Relaxed structures: P-3m1 Ba3MgNb2O9(01-11) on P-4m2 AlGaAs2(001) [zincblende (100)]

2 cells of Ba3MgNb2O9(01-11) on 6 of AlGaAs2(001), with [2-1-10] along [110]; the film is strained by −1.9% and −2.1% in the plane and +1.7% along its normal. The learned potential PET-MAD placed the film on the substrate, for up to three pairs of terminations. DFT then relaxed up to 6 Å on each side of the interface, with the rest of the substrate held and the rest of the film rigid, and the same atoms of each slab alone.

The interface (24 Al, 48 As, 30 Ba, 24 Ga, 10 Mg, 20 Nb and 90 O atoms), relaxed in r2SCAN+rVV10:
246
Lattice="3.9959 3.9959 0 -11.9877 11.9877 0 0 0 56" pbc="T T F"
Ga 0 0 7.228
Ga -3.996 3.996 7.228
Ga -7.992 7.992 7.228
As -0.003 2.283 7.277
As 0 5.709 7.28
As -3.998 6.279 7.277
As -3.996 9.705 7.28
As -7.994 10.274 7.277
As -7.992 13.701 7.28
Al 1.997 1.995 8.771
Al -1.999 5.991 8.771
Al 1.997 5.991 8.773
Al -5.995 9.987 8.771
Al -1.999 9.986 8.773
Al -5.995 13.982 8.773
As -2.003 3.994 10.209
As 2.004 3.992 10.209
As -5.999 7.989 10.209
As -1.992 7.988 10.209
As -9.995 11.985 10.209
As -5.988 11.984 10.209
Ga 0 0 11.622
Ga -3.996 3.996 11.622
Ga 0 3.996 11.622
Ga -7.992 7.992 11.622
Ga -3.996 7.992 11.622
Ga -7.992 11.988 11.622
As 0 1.998 13.043
As -3.996 5.994 13.043
As 0 5.994 13.043
As -7.992 9.99 13.043
As -3.996 9.99 13.043
As -7.992 13.986 13.043
Al -1.998 1.998 14.458
Al 1.998 1.998 14.458
Al -5.994 5.994 14.458
Al -1.998 5.994 14.458
Al -9.99 9.99 14.458
Al -5.994 9.99 14.458
As -1.998 3.996 15.873
As 1.998 3.996 15.873
As -5.994 7.992 15.873
As -1.998 7.992 15.873
As -9.99 11.988 15.873
As -5.994 11.988 15.873
Ga 0 0 17.294
Ga -3.996 3.996 17.294
Ga 0 3.996 17.294
Ga -7.992 7.992 17.294
Ga -3.996 7.992 17.294
Ga -7.992 11.988 17.294
As 0 1.998 18.715
As -3.996 5.994 18.715
As 0 5.994 18.715
As -7.992 9.99 18.715
As -3.996 9.99 18.715
As -7.992 13.986 18.715
Al -1.998 1.998 20.13
Al 1.998 1.998 20.13
Al -5.994 5.994 20.13
Al -1.998 5.994 20.13
Al -9.99 9.99 20.13
Al -5.994 9.99 20.13
As -1.998 3.996 21.545
As 1.998 3.996 21.545
As -5.994 7.992 21.545
As -1.998 7.992 21.545
As -9.99 11.988 21.545
As -5.994 11.988 21.545
Ga -3.996 3.997 22.968
Ga -0.001 3.998 22.951
Ga 3.996 3.994 22.97
Ga -7.992 7.997 22.969
Ga -3.995 7.992 22.952
Ga -7.992 11.988 22.952
As -0.007 2.013 24.371
As -3.991 6.005 24.376
As -0.005 5.984 24.377
As -7.99 10.007 24.382
As -3.992 9.98 24.37
As -7.991 13.969 24.38
Al 1.99 2.024 25.789
Al -5.992 6.018 25.789
Al -1.999 6 25.802
Al 1.993 5.966 25.793
Al -9.988 9.996 25.8
Al -5.984 9.957 25.792
As -2.234 3.991 27.237
As 2.281 3.998 27.236
As -6.277 7.989 27.236
As -1.759 8 27.227
As -10.251 11.997 27.223
As -5.743 11.98 27.232
Ga 0.04 4.015 27.911
Ga -4.031 7.972 27.896
Ga -8.001 11.988 27.919
O -0.024 4.058 29.812
O -3.973 7.984 29.797
O -8 11.993 29.799
Nb -2.048 3.981 30.045
Nb -5.818 11.979 30.049
O -1.994 2.121 30.129
Mg 2.033 4.017 30.06
O -2.002 6.002 30.09
Mg -6.03 8.045 30.065
Nb -1.967 8.085 30.081
O -1.998 9.939 30.1
O -5.971 10.111 30.142
Nb -10.158 12.065 30.098
O -10.018 13.932 30.11
O -6.013 13.981 30.077
O 0.001 0.004 30.227
O -3.994 4.022 30.155
O -8 8.04 30.229
O -1.927 4.043 32.05
O -2.079 7.992 31.985
O -9.904 11.978 32.007
Ba -8.015 13.986 32.039
Ba -0.005 2.023 32.065
Ba -0.008 6.007 32.075
Ba -4 6.053 32.08
Ba -3.979 10.012 32.08
Ba -7.984 10.054 32.054
O -6.059 12.041 32.082
O 1.915 4.036 32.201
O -5.931 8.022 32.196
O -3.954 4.022 34.086
Nb 2.045 3.968 34.116
O -1.994 5.985 34.147
O -7.998 8.023 34.136
Nb -5.94 7.979 34.121
O -2.012 2.041 34.173
O 1.973 2.072 34.201
O -0.021 4.033 34.19
O 3.944 4.041 34.16
Nb -2.048 4.08 34.238
O -6.001 6.069 34.199
O -4.036 8.033 34.223
Mg -2.006 8.028 34.177
O -5.997 10.026 34.175
Mg -9.992 12.015 34.157
O -7.956 12.014 34.171
Nb -6.057 12.084 34.225
O -5.991 13.981 34.166
O -2.009 4.037 36.149
O -6.005 12.028 36.149
Ba -0.013 2.037 36.243
O 1.986 4.036 36.243
Ba -4.006 6.03 36.242
Ba -0.012 6.035 36.241
O -6.005 8.032 36.243
Ba -8.004 10.031 36.241
Ba -4.009 10.029 36.243
Ba -8.002 14.022 36.242
O -2.01 8.033 36.335
O -10.002 12.029 36.335
O -0.014 0.041 38.315
O -2 2 38.295
O 1.986 2.042 38.316
O -4.049 4.05 38.336
Mg -2.013 4.039 38.315
O 0.024 4.029 38.295
O -6.006 6.037 38.316
O -2.024 6.079 38.337
O -7.968 8.025 38.295
O -4.01 8.033 38.315
Nb -1.958 7.98 38.266
O -5.995 9.992 38.295
O -10.016 10.074 38.337
Nb -9.95 11.976 38.266
O -8.045 12.042 38.336
Mg -6.008 12.03 38.315
Nb 1.93 4.092 38.362
Nb -6.062 8.088 38.362
O 1.981 4.042 40.295
O -6.011 8.038 40.295
Ba -0.018 2.045 40.387
Ba -4.015 6.039 40.389
Ba -0.016 6.036 40.388
O -2.015 8.038 40.389
Ba -8.008 10.031 40.388
Ba -4.014 10.037 40.387
O -10.007 12.034 40.389
Ba -8.011 14.031 40.389
O -2.016 4.043 40.481
O -6.012 12.035 40.481
O 0.018 0.039 42.441
O 1.991 2.006 42.441
Nb -1.964 3.99 42.412
O -6.001 6.002 42.441
O -3.978 8.03 42.441
Nb -5.96 11.982 42.412
O -2.03 2.088 42.483
O -4.016 4.043 42.461
Mg 1.978 4.044 42.462
O -0.059 4.056 42.482
O -2.016 6.043 42.462
Mg -6.014 8.04 42.462
O -8.051 8.052 42.482
Nb -2.072 8.093 42.508
O -10.008 10.039 42.462
O -6.026 10.08 42.483
O -8.012 12.034 42.461
Nb -10.063 12.089 42.508
O -2.018 8.037 44.433
O -10.01 12.033 44.433
Ba -0.014 2.04 44.522
O -2.021 4.046 44.534
Ba -0.015 6.037 44.514
Ba -4.032 6.058 44.531
Ba -8.007 10.032 44.514
Ba -4.01 10.031 44.522
O -6.017 12.038 44.534
Ba -8.028 14.05 44.531
O 1.965 4.056 44.635
O -6.027 8.051 44.635
O -2.024 2.061 46.615
O 1.965 2.084 46.635
O -3.976 4.036 46.606
O -0.038 4.042 46.616
Nb 2.014 4.008 46.611
O 3.937 4.051 46.635
O -2.011 6 46.607
O -6.026 6.08 46.635
O -8.029 8.038 46.616
Nb -5.978 8.004 46.611
O -4.054 8.047 46.635
O -6.02 10.053 46.615
O -7.972 12.028 46.606
O -6.007 13.992 46.607
Nb -2.057 4.083 46.661
Mg -2.017 8.038 46.659
Mg -10.009 12.034 46.659
Nb -6.053 12.075 46.661
Ba 0.104 1.923 48.607
O -2.029 4.051 48.604
O 1.954 4.066 48.61
Ba -4.034 6.063 48.597
Ba -0.127 6.15 48.606
O -6.038 8.062 48.61
Ba -3.892 9.915 48.607
Ba -8.118 10.146 48.606
O -6.025 12.043 48.604
Ba -8.03 14.055 48.597
O -2.015 8.028 48.794
O -10.006 12.024 48.794

The strained slab of P-3m1 Ba3MgNb2O9(01-11) alone (30 Ba, 10 Mg, 20 Nb and 90 O atoms), relaxed in r2SCAN+rVV10:
150
Lattice="3.9959 3.9959 0 -11.9877 11.9877 0 0 0 32" pbc="T T F"
O -3.982 4.024 6.59
O -1.993 6.012 6.588
O -3.922 8.005 6.642
O -1.979 9.948 6.642
O -9.986 10.008 6.587
O -11.914 12.001 6.642
O -7.979 12.015 6.59
O -9.972 13.943 6.642
O -2.008 2.103 6.652
Nb -1.953 3.983 6.746
O -0.073 4.037 6.652
Mg 1.999 4.026 6.651
Mg -5.992 8.023 6.651
Nb -2.039 8.064 6.747
O -6.003 10.095 6.652
Nb -5.949 11.975 6.746
O -4.069 12.029 6.652
Nb -10.031 12.06 6.747
Ba 0.016 2.013 8.612
Ba -4.018 6.048 8.611
Ba 0.013 6.013 8.629
O -1.979 8.004 8.622
Ba -7.978 10.008 8.629
Ba -3.98 10.006 8.612
O -9.97 12 8.622
Ba -8.014 14.039 8.611
O -2.008 4.038 8.664
O -6.004 12.03 8.664
O 1.99 4.035 8.794
O -6.001 8.031 8.794
O -3.953 4.021 10.743
Nb 2.051 3.974 10.716
O -1.992 5.983 10.743
Nb -5.94 7.97 10.716
O -7.948 12.014 10.743
O -5.987 13.974 10.743
O -0.046 0.045 10.8
O -2.004 2.045 10.766
O 1.984 2.075 10.8
O -0.015 4.034 10.766
O -6.007 6.071 10.8
O -8.007 8.029 10.766
O -4.041 8.038 10.8
Mg -2 8.026 10.779
O -6.001 10.036 10.766
Mg -9.992 12.021 10.779
Nb -2.054 4.084 10.858
Nb -6.049 12.076 10.858
Ba -0.011 2.04 12.849
O -2.008 4.039 12.755
O 1.988 4.039 12.849
Ba -4.005 6.032 12.848
Ba -0.011 6.037 12.847
O -6.004 8.034 12.849
Ba -8.002 10.033 12.847
Ba -4.007 10.032 12.849
O -6.004 12.03 12.755
Ba -8.001 14.024 12.848
O -2.009 8.035 12.941
O -10.001 12.031 12.941
O -0.013 0.043 14.921
O -1.998 2.002 14.901
O 1.987 2.044 14.922
Mg -2.011 4.041 14.922
O 0.026 4.031 14.901
O -4.048 4.052 14.942
O -6.005 6.04 14.922
O -2.023 6.081 14.943
O -7.966 8.027 14.901
O -4.009 8.035 14.921
Nb -1.957 7.982 14.872
O -5.994 9.994 14.901
O -10.014 10.077 14.943
Nb -9.949 11.978 14.872
O -8.043 12.044 14.942
Mg -6.007 12.033 14.922
Nb 1.932 4.094 14.969
Nb -6.06 8.09 14.969
O 1.982 4.044 16.902
O -6.009 8.04 16.902
Ba -0.016 2.047 16.994
Ba -4.013 6.041 16.995
Ba -0.014 6.038 16.994
O -2.014 8.04 16.995
Ba -8.006 10.034 16.994
Ba -4.012 10.039 16.994
O -10.005 12.036 16.995
Ba -8.009 14.033 16.995
O -2.014 4.045 17.087
O -6.01 12.037 17.087
O 0.02 0.041 19.047
O 1.992 2.008 19.048
Nb -1.962 3.992 19.019
O -5.999 6.004 19.048
O -3.976 8.033 19.047
Nb -5.958 11.984 19.019
O -2.028 2.09 19.089
O -4.014 4.045 19.068
Mg 1.979 4.047 19.068
O -0.057 4.058 19.088
O -2.014 6.045 19.068
Mg -6.013 8.043 19.068
O -8.049 8.054 19.088
Nb -2.07 8.096 19.115
O -10.006 10.041 19.068
O -6.024 10.082 19.089
O -8.01 12.037 19.068
Nb -10.062 12.091 19.115
O -2.016 8.04 21.04
O -10.008 12.036 21.04
Ba -0.013 2.042 21.128
O -2.02 4.048 21.14
Ba -0.013 6.039 21.12
Ba -4.03 6.061 21.138
Ba -8.005 10.035 21.12
Ba -4.009 10.034 21.128
O -6.015 12.04 21.14
Ba -8.026 14.052 21.138
O 1.967 4.058 21.241
O -6.025 8.054 21.241
O -0.057 0.057 23.241
O -2.023 2.063 23.222
O 1.967 2.086 23.242
O -3.974 4.038 23.212
O -0.036 4.044 23.223
Nb 2.015 4.01 23.217
O -2.009 6.002 23.213
O -6.025 6.082 23.242
O -8.028 8.04 23.223
Nb -5.977 8.006 23.217
O -4.053 8.049 23.241
O -6.019 10.055 23.222
O -7.97 12.03 23.212
O -6.005 13.994 23.213
Nb -2.056 4.085 23.267
Mg -2.015 8.04 23.265
Mg -10.007 12.036 23.265
Nb -6.051 12.077 23.267
Ba 0.106 1.925 25.213
O -2.027 4.053 25.21
O 1.956 4.069 25.216
Ba -4.033 6.065 25.203
Ba -0.125 6.153 25.212
O -6.036 8.064 25.216
Ba -3.89 9.917 25.213
Ba -8.117 10.149 25.212
O -6.023 12.045 25.21
Ba -8.028 14.057 25.203
O -2.013 8.031 25.4
O -10.005 12.027 25.4

The interface (24 Al, 48 As, 30 Ba, 24 Ga, 10 Mg, 20 Nb and 90 O atoms), relaxed in r2SCAN+rVV10:
246
Lattice="3.9959 3.9959 0 -11.9877 11.9877 0 0 0 56" pbc="T T F"
Ga 0 0 7.215
Ga -3.996 3.996 7.215
Ga -7.992 7.992 7.215
As -0.003 2.283 7.263
As 0 5.709 7.266
As -3.998 6.279 7.263
As -3.996 9.705 7.266
As -7.994 10.274 7.263
As -7.992 13.701 7.266
Al 1.997 1.995 8.758
Al -1.999 5.991 8.758
Al 1.997 5.991 8.76
Al -5.995 9.987 8.758
Al -1.999 9.986 8.76
Al -5.995 13.982 8.76
As -2.003 3.994 10.196
As 2.004 3.992 10.195
As -5.999 7.989 10.196
As -1.992 7.988 10.195
As -9.995 11.985 10.196
As -5.988 11.984 10.195
Ga 0 0 11.609
Ga -3.996 3.996 11.609
Ga 0 3.996 11.609
Ga -7.992 7.992 11.609
Ga -3.996 7.992 11.609
Ga -7.992 11.988 11.609
As 0 1.998 13.03
As -3.996 5.994 13.03
As 0 5.994 13.03
As -7.992 9.99 13.03
As -3.996 9.99 13.03
As -7.992 13.986 13.03
Al -1.998 1.998 14.445
Al 1.998 1.998 14.445
Al -5.994 5.994 14.445
Al -1.998 5.994 14.445
Al -9.99 9.99 14.445
Al -5.994 9.99 14.445
As -1.998 3.996 15.86
As 1.998 3.996 15.86
As -5.994 7.992 15.86
As -1.998 7.992 15.86
As -9.99 11.988 15.86
As -5.994 11.988 15.86
Ga 0 0 17.281
Ga -3.996 3.996 17.281
Ga 0 3.996 17.281
Ga -7.992 7.992 17.281
Ga -3.996 7.992 17.281
Ga -7.992 11.988 17.281
As 0 1.998 18.702
As -3.996 5.994 18.702
As 0 5.994 18.702
As -7.992 9.99 18.702
As -3.996 9.99 18.702
As -7.992 13.986 18.702
Al -1.998 1.998 20.117
Al 1.998 1.998 20.117
Al -5.994 5.994 20.117
Al -1.998 5.994 20.117
Al -9.99 9.99 20.117
Al -5.994 9.99 20.117
As -1.998 3.996 21.532
As 1.998 3.996 21.532
As -5.994 7.992 21.532
As -1.998 7.992 21.532
As -9.99 11.988 21.532
As -5.994 11.988 21.532
Ga 0.001 3.995 22.948
Ga -7.991 7.993 22.95
Ga -3.995 7.992 22.945
Ga -7.993 11.992 22.947
Ga 0 0.001 22.951
Ga -3.996 3.996 22.951
As -0.007 2 24.367
As -3.985 5.997 24.361
As 0.007 5.991 24.364
As -7.995 9.996 24.359
As -4.003 9.988 24.357
As -7.988 13.988 24.366
Al -2 2 25.791
Al 1.996 2 25.768
Al -5.994 5.997 25.753
Al -1.986 5.989 25.778
Al -9.984 9.992 25.782
Al -6.002 10 25.773
As -6.238 7.991 27.215
As -1.757 8 27.219
As -10.214 11.998 27.236
As -2.23 4 27.284
As 2.225 3.988 27.253
As -5.759 11.99 27.268
Ga -3.999 8.005 27.97
Ga -7.992 11.98 28.044
Ga 0.002 4.006 28.055
O -4.004 8.018 29.841
O 0.012 4.003 30.022
O -7.997 11.979 29.972
Ba -1.854 1.86 30.138
Ba -5.975 5.984 30.113
Ba -2.023 6.041 30.137
Ba -5.978 9.973 30.122
Ba -10.162 10.168 30.132
O -0.005 0.032 30.218
Ba -9.986 13.979 30.172
O 0.034 7.945 30.286
O -7.988 8.002 30.271
Nb -7.938 7.942 32.123
Mg -0.006 0.013 32.189
O -0.006 2.08 32.227
O -1.966 4.016 32.197
Nb 0.029 3.979 32.23
Nb -4.058 4.072 32.171
O -3.99 5.997 32.15
O -0.015 5.97 32.181
O -6.023 8.007 32.216
Mg -4.004 8.008 32.22
O -1.987 8.005 32.181
O -7.98 10.011 32.169
O -4.012 10.022 32.19
O -9.925 11.974 32.227
O -6.005 11.994 32.191
O -7.989 13.923 32.193
O 1.928 4.021 32.25
Nb -8.024 12.022 32.29
O -3.978 3.989 34.185
O -7.979 11.986 34.193
Ba -2.028 2.038 34.283
O -0.007 4.01 34.253
Ba -5.979 5.987 34.269
Ba -2.023 6.031 34.269
O -8.001 8.008 34.294
Ba -9.987 9.993 34.29
Ba -5.981 9.983 34.287
Ba -9.984 13.987 34.276
O -0.007 0.015 34.379
O -4.004 8.008 34.377
O -1.966 4 36.335
O 0.007 5.968 36.335
Nb -3.948 7.952 36.306
O -7.985 9.963 36.335
Nb -11.94 11.948 36.306
O -5.961 11.992 36.335
O -0.004 2.013 36.356
Mg -4.002 4.01 36.355
O 1.992 4.009 36.355
Nb -0.06 4.063 36.402
O -4.014 6.05 36.377
O -6 8.004 36.355
O -2.043 8.017 36.376
Nb -8.052 8.059 36.402
O -4 10.005 36.356
O -10.035 12.013 36.376
Mg -7.998 12.002 36.355
O -8.01 14.042 36.377
O -0.009 4.014 38.336
O -8.001 8.01 38.336
O -0.009 0.018 38.429
Ba -2.007 2.016 38.427
Ba 1.988 2.015 38.429
Ba -6.004 6.011 38.429
Ba -2.006 6.007 38.428
O -4.005 8.009 38.429
Ba -9.998 10.003 38.428
Ba -6.003 10.008 38.427
O -4.005 4.014 38.521
O -8.001 12.006 38.521
Nb -0.065 0.073 40.549
O 0.001 1.977 40.482
Nb -3.954 3.961 40.452
O -2.049 4.027 40.523
Mg -0.012 4.016 40.502
O 2.025 4.006 40.481
O -4.006 6.015 40.502
O -0.024 6.056 40.523
Mg -8.004 8.012 40.502
O -5.967 8.002 40.481
O -2.01 8.01 40.502
Nb -4.061 8.065 40.549
O -3.995 9.969 40.482
O -8.015 10.052 40.523
O -10.002 12.006 40.502
Nb -7.95 11.953 40.452
O -6.044 12.019 40.523
O -8.002 14.007 40.502
O -0.014 0.024 42.482
O -4.01 8.015 42.482
Ba -2.011 2.017 42.575
Ba 1.983 2.022 42.574
O -4.011 4.019 42.576
Ba -6.009 6.018 42.574
Ba -2.014 6.016 42.576
Ba -10.006 10.012 42.576
Ba -6.007 10.009 42.575
O -8.006 12.011 42.576
O -0.015 4.02 42.668
O -8.007 8.016 42.668
Nb 0.031 3.972 44.568
O -4.006 5.98 44.62
Nb -7.961 7.968 44.568
O -1.977 8.011 44.62
O -9.969 12.007 44.62
O -8.002 13.972 44.62
Mg -0.022 0.029 44.651
O -0.033 2.074 44.672
O -2.01 4.02 44.653
O 1.93 4.034 44.673
Nb -4.074 4.082 44.712
O -0.019 6.013 44.652
O -6.062 8.03 44.673
Mg -4.018 8.021 44.651
O -8.011 10.009 44.652
O -4.029 10.066 44.672
O -6.006 12.012 44.653
Nb -8.069 12.073 44.712
O -4.014 4.02 46.632
O -8.01 12.012 46.632
O -0.037 0.045 46.792
Ba -2.031 2.039 46.796
Ba 1.994 2.009 46.81
O -0.017 4.02 46.751
Ba -5.998 6.005 46.81
Ba -2.037 6.041 46.809
O -8.008 8.016 46.751
O -4.033 8.037 46.792
Ba -10.029 10.037 46.809
Ba -6.027 10.031 46.796
Nb -0.07 4.075 48.675
Nb -3.974 7.979 48.674
Nb -8.062 8.071 48.675
Nb -11.966 11.975 48.674
O -0.028 2.04 48.818
Mg -4.019 4.028 48.777
O -1.949 4.018 48.769
O 1.961 4.029 48.816
O -0.012 5.952 48.774
O -4.04 6.097 48.782
O -6.031 8.025 48.816
O -2.095 8.039 48.783
O -8.004 9.948 48.774
O -4.024 10.032 48.818
O -10.086 12.035 48.783
Mg -8.015 12.02 48.777
O -5.945 12.01 48.769
O -8.036 14.089 48.782

The strained slab of P-3m1 Ba3MgNb2O9(01-11) alone (30 Ba, 10 Mg, 20 Nb and 90 O atoms), relaxed in r2SCAN+rVV10:
150
Lattice="3.9959 3.9959 0 -11.9877 11.9877 0 0 0 32" pbc="T T F"
O -0.014 0.027 6.596
O -4.011 8.017 6.595
Ba -1.896 1.913 6.793
O -3.97 3.985 6.787
O 0.005 4.008 6.792
Ba -5.975 5.996 6.801
Ba -2.115 6.13 6.793
O -7.987 8.004 6.792
Ba -5.893 9.905 6.793
Ba -10.108 10.125 6.793
O -7.966 11.977 6.787
Ba -9.973 13.987 6.802
Mg -0.005 0.022 8.74
Nb 0.038 3.974 8.733
Nb -7.954 7.97 8.733
Mg -4.001 8.014 8.739
O -0.008 2.057 8.794
O -1.984 4.009 8.783
O 1.955 4.025 8.794
Nb -4.036 4.052 8.783
O -3.984 5.976 8.763
O -0.005 5.996 8.784
O -6.037 8.016 8.794
O -1.964 8.001 8.762
O -7.991 9.992 8.784
O -4.009 10.049 8.793
O -9.956 11.993 8.763
Nb -8.032 12.044 8.783
O -5.98 12.007 8.783
O -7.985 13.968 8.763
O -3.987 4.003 10.757
O -7.982 11.995 10.758
Ba -2.005 2.022 10.883
O 0.001 4.01 10.86
Ba -5.98 5.996 10.864
Ba -2.006 6.019 10.875
O -7.99 8.006 10.86
Ba -9.998 10.015 10.875
Ba -6.001 10.013 10.882
Ba -9.976 13.988 10.865
O -0.005 0.022 10.96
O -4.001 8.014 10.96
O -0.001 2.019 12.936
Mg -3.999 4.016 12.936
O -1.963 4.006 12.915
O 1.995 4.014 12.936
O 0.01 5.973 12.916
O -5.997 8.01 12.936
Nb -3.945 7.957 12.886
O -7.982 9.969 12.916
O -3.997 10.011 12.936
Nb -11.937 11.953 12.886
Mg -7.995 12.008 12.936
O -5.958 11.998 12.915
Nb -0.057 4.069 12.983
O -4.011 6.056 12.957
O -2.04 8.023 12.956
Nb -8.048 8.065 12.983
O -10.032 12.019 12.956
O -8.007 14.048 12.957
O -0.006 4.019 14.916
O -7.998 8.015 14.916
O -0.006 0.023 15.01
Ba -2.005 2.022 15.008
Ba 1.991 2.02 15.01
Ba -6.001 6.016 15.01
Ba -2.003 6.013 15.009
O -4.002 8.015 15.01
Ba -9.994 10.009 15.009
Ba -6 10.014 15.008
O -4.002 4.02 15.102
O -7.998 12.012 15.102
Nb -3.951 3.967 17.033
Nb -7.947 11.959 17.033
Nb -0.062 0.079 17.129
O 0.004 1.983 17.062
O -2.046 4.033 17.103
Mg -0.009 4.022 17.082
O 2.028 4.012 17.062
O -4.003 6.02 17.082
O -0.021 6.061 17.104
Mg -8.001 8.018 17.082
O -5.964 8.008 17.062
O -2.007 8.016 17.082
Nb -4.058 8.071 17.129
O -3.992 9.975 17.062
O -8.012 10.057 17.104
O -9.999 12.012 17.082
O -6.042 12.025 17.103
O -7.999 14.012 17.082
O -0.011 0.029 19.062
O -4.007 8.021 19.062
Ba -2.008 2.022 19.155
Ba 1.986 2.028 19.154
O -4.008 4.025 19.156
O -0.012 4.026 19.248
Ba -6.006 6.024 19.154
Ba -2.011 6.022 19.156
O -8.004 8.021 19.248
Ba -10.003 10.018 19.156
Ba -6.004 10.014 19.155
O -8.003 12.017 19.156
Nb 0.034 3.978 21.148
Nb -7.958 7.974 21.148
Mg -0.019 0.035 21.232
O -2.007 4.026 21.233
O -4.003 5.986 21.201
O -0.016 6.018 21.233
Mg -4.015 8.027 21.232
O -1.974 8.017 21.201
O -8.008 10.014 21.233
O -9.966 12.012 21.201
O -6.003 12.018 21.233
O -7.999 13.978 21.201
O -0.03 2.079 21.252
O 1.933 4.04 21.253
Nb -4.071 4.087 21.292
O -6.059 8.036 21.253
O -4.026 10.071 21.252
Nb -8.066 12.079 21.292
O -4.011 4.026 23.212
O -8.007 12.018 23.212
O -0.014 4.026 23.331
O -8.005 8.022 23.331
O -0.034 0.051 23.372
Ba -2.028 2.045 23.376
Ba 1.997 2.015 23.391
Ba -5.995 6.011 23.391
Ba -2.034 6.046 23.389
O -4.03 8.043 23.372
Ba -10.026 10.042 23.389
Ba -6.024 10.037 23.376
O -1.946 4.024 25.349
Nb -0.067 4.081 25.255
Nb -3.971 7.985 25.255
Nb -8.059 8.076 25.255
Nb -11.963 11.981 25.255
O -5.942 12.016 25.349
O -0.025 2.046 25.398
Mg -4.016 4.034 25.358
O 1.964 4.035 25.396
O -0.009 5.958 25.354
O -4.037 6.103 25.363
O -6.028 8.03 25.396
O -2.092 8.045 25.364
O -8.001 9.953 25.354
O -4.021 10.038 25.398
O -10.083 12.04 25.364
Mg -8.012 12.025 25.358
O -8.033 14.095 25.363
